Relaxed structures from a DFT study of OH adsorbed on fluorinated monoclinic HfO2(001), with 7.6 bridging F per nm²

They can include metastable forms and reference structures, such as a clean host or a free molecule. Learned potentials proposed many of the starting structures, and made any amorphous part.

A slab (F16HHf32O57, net moment 1 μB), relaxed in r2SCAN+rVV10 with the first 28 atoms held:
106
Lattice="10.179 0 0 0 10.3684 0 0 0 27" pbc="T T F"
F 4.031 1.17 5
F 9.121 1.17 5
F 4.032 6.354 5
F 9.121 6.354 5
O 4.256 3.743 5.235
O 9.346 3.743 5.235
O 4.256 8.927 5.235
O 9.346 8.927 5.235
F 1.398 0.967 5.609
F 6.487 0.967 5.609
F 1.398 6.151 5.609
F 6.488 6.151 5.609
Hf 3.034 4.912 6.149
Hf 8.123 4.912 6.149
Hf 3.034 10.096 6.149
Hf 8.123 10.096 6.149
Hf 0.001 2.387 6.374
Hf 5.09 2.387 6.374
Hf 0.001 7.572 6.374
Hf 5.09 7.572 6.374
O 1.676 3.53 6.748
O 6.765 3.53 6.748
O 1.676 8.714 6.748
O 6.765 8.714 6.748
O 3.606 1.24 7.465
O 8.695 1.24 7.466
O 3.606 6.424 7.466
O 8.695 6.424 7.465
O 4.037 3.889 7.766
O 9.129 3.887 7.764
O 4.041 9.073 7.772
O 9.123 9.074 7.775
O 0.851 1.594 8.264
O 5.945 1.596 8.269
O 0.855 6.782 8.259
O 5.94 6.786 8.261
Hf 2.459 2.771 8.656
Hf 7.554 2.774 8.666
Hf 2.462 7.957 8.665
Hf 7.542 7.966 8.67
Hf 4.723 0.219 9.123
Hf 9.794 0.225 9.119
Hf 4.7 5.413 9.106
Hf 9.799 5.41 9.107
O 1.267 4.215 9.441
O 6.354 4.218 9.439
O 1.269 9.4 9.447
O 6.37 9.405 9.475
O 3.138 6.508 10.05
O 3.145 1.324 10.054
O 8.223 1.321 10.082
O 8.224 6.511 10.05
O 3.607 3.845 10.332
O 8.703 3.84 10.325
O 3.622 9.027 10.347
O 8.71 9.037 10.362
O 0.386 6.129 10.947
O 5.49 6.144 10.938
O 0.396 0.942 10.953
O 5.485 0.943 10.975
Hf 2.037 4.937 11.282
Hf 7.156 4.969 11.25
Hf 2.048 10.112 11.287
Hf 7.164 10.136 11.343
Hf 4.255 2.389 11.706
Hf 9.372 2.377 11.747
Hf 4.307 7.582 11.737
Hf 9.383 7.597 11.744
O 0.805 3.559 12.122
O 5.877 3.589 12.101
O 0.849 8.712 12.114
O 5.947 8.726 12.132
O 2.7 1.273 12.631
O 2.733 6.445 12.622
O 7.806 6.475 12.635
O 7.758 1.31 12.722
O 3.145 3.911 12.916
O 8.23 3.965 12.874
O 3.171 9.112 12.922
O 8.305 9.12 12.978
O 5.037 1.678 13.649
O 10.116 1.674 13.624
O 10.166 6.809 13.647
O 5.063 6.845 13.665
Hf 6.689 2.851 13.897
Hf 1.652 2.746 14.018
Hf 1.675 7.935 14.011
Hf 6.787 7.935 14.015
Hf 3.705 5.441 14.247
Hf 8.83 5.423 14.245
Hf 3.72 0.243 14.254
Hf 8.874 0.273 14.465
F 5.402 4.268 14.749
F 5.406 9.428 14.709
F 0.3 4.209 14.771
O 0.392 9.385 14.835
O 7.156 1.31 15.222
O 2.439 1.359 15.166
O 7.576 6.528 15.174
O 2.472 6.57 15.18
F 7.884 3.798 15.318
F 2.772 3.939 15.376
F 2.855 9.112 15.412
F 7.771 9.121 15.427
H 0.815 9.804 15.602
F 9.442 0.954 16.184

A slab (F16HHf32O57, net moment 1 μB), relaxed in r2SCAN+rVV10 with the first 28 atoms held:
106
Lattice="10.179 0 0 0 10.3684 0 0 0 27" pbc="T T F"
F 4.031 1.17 5
F 9.121 1.17 5
F 4.032 6.354 5
F 9.121 6.354 5
O 4.256 3.743 5.235
O 9.346 3.743 5.235
O 4.256 8.927 5.235
O 9.346 8.927 5.235
F 1.398 0.967 5.609
F 6.487 0.967 5.609
F 1.398 6.151 5.609
F 6.488 6.151 5.609
Hf 3.034 4.912 6.149
Hf 8.123 4.912 6.149
Hf 3.034 10.096 6.149
Hf 8.123 10.096 6.149
Hf 0.001 2.387 6.374
Hf 5.09 2.387 6.374
Hf 0.001 7.572 6.374
Hf 5.09 7.572 6.374
O 1.676 3.53 6.748
O 6.765 3.53 6.748
O 1.676 8.714 6.748
O 6.765 8.714 6.748
O 3.606 1.24 7.465
O 8.695 1.24 7.466
O 3.606 6.424 7.466
O 8.695 6.424 7.465
O 4.035 3.889 7.773
O 9.129 3.889 7.771
O 4.038 9.072 7.768
O 9.126 9.073 7.768
O 0.852 1.599 8.262
O 5.944 1.596 8.261
O 0.855 6.78 8.266
O 5.942 6.78 8.263
Hf 2.456 2.778 8.668
Hf 7.55 2.773 8.664
Hf 2.462 7.958 8.667
Hf 7.549 7.957 8.661
Hf 4.707 0.227 9.111
Hf 9.793 0.228 9.111
Hf 4.706 5.41 9.115
Hf 9.807 5.406 9.118
O 6.359 4.217 9.448
O 1.266 9.401 9.447
O 6.355 9.399 9.448
O 1.276 4.217 9.467
O 3.135 1.326 10.053
O 8.227 1.325 10.054
O 3.138 6.507 10.068
O 8.233 6.509 10.054
O 8.71 3.845 10.346
O 3.614 9.028 10.339
O 8.7 9.031 10.338
O 3.621 3.85 10.355
O 0.397 0.955 10.947
O 5.479 0.952 10.95
O 0.397 6.131 10.964
O 5.488 6.133 10.951
Hf 2.067 4.948 11.321
Hf 7.14 4.936 11.286
Hf 2.058 10.14 11.272
Hf 7.132 10.129 11.284
Hf 4.293 2.411 11.742
Hf 9.392 2.401 11.738
Hf 4.289 7.571 11.742
Hf 9.364 7.577 11.718
O 5.93 3.542 12.119
O 0.839 3.554 12.134
O 0.807 8.756 12.114
O 5.899 8.754 12.13
O 2.717 1.288 12.636
O 7.806 1.28 12.635
O 7.79 6.463 12.635
O 2.698 6.485 12.679
O 8.257 3.933 12.925
O 3.143 9.134 12.907
O 8.244 9.112 12.919
O 3.186 3.938 12.953
O 5.044 6.852 13.641
O 10.128 6.862 13.645
O 5.074 1.635 13.662
O 10.154 1.658 13.661
Hf 1.685 2.762 14.018
Hf 6.762 2.764 14.015
Hf 6.755 7.945 14.01
Hf 1.623 7.991 13.958
Hf 3.728 0.25 14.252
Hf 8.802 0.265 14.253
Hf 8.806 5.441 14.262
Hf 3.733 5.469 14.381
F 0.29 4.221 14.746
F 5.387 4.18 14.738
F 0.31 9.432 14.76
F 5.374 9.378 14.792
O 2.468 1.359 15.173
O 7.575 1.413 15.183
O 2.229 6.513 15.175
O 7.566 6.597 15.176
F 2.732 3.925 15.411
F 7.839 3.977 15.391
F 2.803 9.054 15.373
F 7.84 9.159 15.383
O 4.103 6.25 16.317
H 4.099 7.209 16.448

A slab (F16HHf32O57, net moment 1 μB), relaxed in r2SCAN+rVV10 with the first 28 atoms held:
106
Lattice="10.179 0 0 0 10.3684 0 0 0 27" pbc="T T F"
F 4.031 1.17 5
F 9.121 1.17 5
F 4.032 6.354 5
F 9.121 6.354 5
O 4.256 3.743 5.235
O 9.346 3.743 5.235
O 4.256 8.927 5.235
O 9.346 8.927 5.235
F 1.398 0.967 5.609
F 6.487 0.967 5.609
F 1.398 6.151 5.609
F 6.488 6.151 5.609
Hf 3.034 4.912 6.149
Hf 8.123 4.912 6.149
Hf 3.034 10.096 6.149
Hf 8.123 10.096 6.149
Hf 0.001 2.387 6.374
Hf 5.09 2.387 6.374
Hf 0.001 7.572 6.374
Hf 5.09 7.572 6.374
O 1.676 3.53 6.748
O 6.765 3.53 6.748
O 1.676 8.714 6.748
O 6.765 8.714 6.748
O 3.606 1.24 7.465
O 8.695 1.24 7.466
O 3.606 6.424 7.466
O 8.695 6.424 7.465
O 4.039 3.887 7.764
O 9.126 3.889 7.768
O 4.035 9.074 7.774
O 9.132 9.074 7.769
O 0.857 1.596 8.267
O 5.938 1.598 8.267
O 0.848 6.787 8.265
O 5.944 6.782 8.261
Hf 2.465 2.775 8.667
Hf 7.549 2.771 8.658
Hf 2.453 7.966 8.669
Hf 7.552 7.957 8.662
Hf 4.705 0.223 9.119
Hf 9.815 0.219 9.12
Hf 4.709 5.409 9.108
Hf 9.789 5.412 9.109
O 1.266 4.22 9.438
O 6.356 4.214 9.445
O 6.363 9.407 9.438
O 1.28 9.404 9.475
O 3.133 6.51 10.048
O 3.134 1.322 10.083
O 8.235 1.323 10.052
O 8.224 6.507 10.051
O 3.615 3.838 10.328
O 8.694 3.843 10.338
O 8.715 9.026 10.338
O 3.619 9.037 10.357
O 0.395 6.137 10.944
O 0.397 0.945 10.972
O 5.483 0.936 10.959
O 5.469 6.122 10.953
Hf 7.122 4.937 11.286
Hf 2.067 4.97 11.253
Hf 2.076 10.135 11.343
Hf 7.143 10.113 11.281
Hf 4.288 2.378 11.747
Hf 9.343 2.381 11.709
Hf 4.284 7.596 11.743
Hf 9.397 7.589 11.732
O 0.792 3.582 12.099
O 5.901 3.552 12.129
O 0.852 8.727 12.131
O 5.947 8.699 12.093
O 7.797 1.261 12.629
O 2.704 6.477 12.627
O 7.816 6.458 12.627
O 2.681 1.311 12.724
O 8.236 3.921 12.928
O 3.149 3.961 12.875
O 8.261 9.108 12.909
O 3.202 9.126 12.965
O 5.029 1.687 13.646
O 10.131 1.668 13.645
O 5.056 6.83 13.643
O 10.142 6.855 13.675
Hf 1.602 2.84 13.892
Hf 6.734 2.764 14.047
Hf 1.706 7.926 14.013
Hf 6.768 7.915 13.98
Hf 8.811 5.433 14.241
Hf 8.802 0.24 14.258
Hf 3.752 5.4 14.254
Hf 3.787 0.282 14.475
F 0.344 4.285 14.73
F 5.416 9.342 14.679
F 0.309 9.413 14.725
O 5.498 4.322 14.898
O 2.056 1.284 15.209
O 7.559 1.382 15.17
O 2.494 6.516 15.171
O 7.492 6.502 15.166
F 2.801 3.768 15.314
F 7.972 3.922 15.416
H 6.093 4.863 15.448
F 2.72 9.1 15.419
F 7.864 9.094 15.365
F 4.33 0.924 16.195

A slab (F16HHf32O57, net moment 1 μB), relaxed in r2SCAN+rVV10 with the first 28 atoms held:
106
Lattice="10.179 0 0 0 10.3684 0 0 0 27" pbc="T T F"
F 4.031 1.17 5
F 9.121 1.17 5
F 4.032 6.354 5
F 9.121 6.354 5
O 4.256 3.743 5.235
O 9.346 3.743 5.235
O 4.256 8.927 5.235
O 9.346 8.927 5.235
F 1.398 0.967 5.609
F 6.487 0.967 5.609
F 1.398 6.151 5.609
F 6.488 6.151 5.609
Hf 3.034 4.912 6.149
Hf 8.123 4.912 6.149
Hf 3.034 10.096 6.149
Hf 8.123 10.096 6.149
Hf 0.001 2.387 6.374
Hf 5.09 2.387 6.374
Hf 0.001 7.572 6.374
Hf 5.09 7.572 6.374
O 1.676 3.53 6.748
O 6.765 3.53 6.748
O 1.676 8.714 6.748
O 6.765 8.714 6.748
O 3.606 1.24 7.465
O 8.695 1.24 7.466
O 3.606 6.424 7.466
O 8.695 6.424 7.465
O 4.038 3.888 7.768
O 9.126 3.889 7.769
O 4.035 9.073 7.773
O 9.129 9.073 7.771
O 0.855 1.595 8.264
O 5.942 1.595 8.262
O 0.851 6.783 8.263
O 5.944 6.78 8.261
Hf 2.462 2.774 8.666
Hf 7.549 2.772 8.661
Hf 2.455 7.962 8.669
Hf 7.551 7.957 8.664
Hf 4.707 0.225 9.114
Hf 9.806 0.223 9.118
Hf 4.708 5.411 9.111
Hf 9.793 5.412 9.111
O 1.265 4.215 9.448
O 6.356 4.214 9.449
O 6.36 9.401 9.447
O 1.275 9.402 9.467
O 3.138 1.323 10.066
O 8.233 1.325 10.055
O 3.136 6.51 10.054
O 8.228 6.509 10.054
O 3.614 3.844 10.336
O 8.7 3.847 10.342
O 8.71 9.029 10.345
O 3.619 9.035 10.358
O 5.488 0.949 10.949
O 0.399 6.142 10.946
O 0.398 0.951 10.963
O 5.479 6.134 10.95
Hf 7.131 4.941 11.287
Hf 2.058 4.956 11.271
Hf 2.064 10.135 11.319
Hf 7.141 10.121 11.285
Hf 4.291 2.388 11.738
Hf 9.364 2.394 11.723
Hf 4.293 7.591 11.742
Hf 9.392 7.586 11.737
O 0.805 3.578 12.12
O 5.902 3.565 12.129
O 0.837 8.743 12.136
O 5.928 8.728 12.116
O 7.793 1.276 12.636
O 2.713 6.473 12.639
O 7.808 6.462 12.635
O 2.698 1.305 12.675
O 3.149 3.95 12.902
O 8.24 3.925 12.926
O 8.257 9.114 12.923
O 3.182 9.121 12.959
O 5.052 1.658 13.636
O 10.138 1.672 13.649
O 5.074 6.821 13.656
O 10.156 6.842 13.662
Hf 1.631 2.814 13.959
Hf 6.747 2.764 14.025
Hf 1.681 7.95 14.021
Hf 6.765 7.945 14.009
Hf 8.806 0.259 14.258
Hf 3.724 5.437 14.253
Hf 8.8 5.447 14.255
Hf 3.744 0.278 14.362
F 5.387 9.352 14.733
F 0.293 4.24 14.761
F 5.375 4.214 14.771
F 0.288 9.405 14.757
O 2.247 1.334 15.184
O 7.578 1.417 15.179
O 2.48 6.566 15.18
O 7.578 6.601 15.185
F 2.761 3.903 15.357
F 7.833 3.982 15.393
F 2.727 9.125 15.426
F 7.835 9.165 15.389
O 4.167 1.098 16.26
H 3.657 0.753 17.006
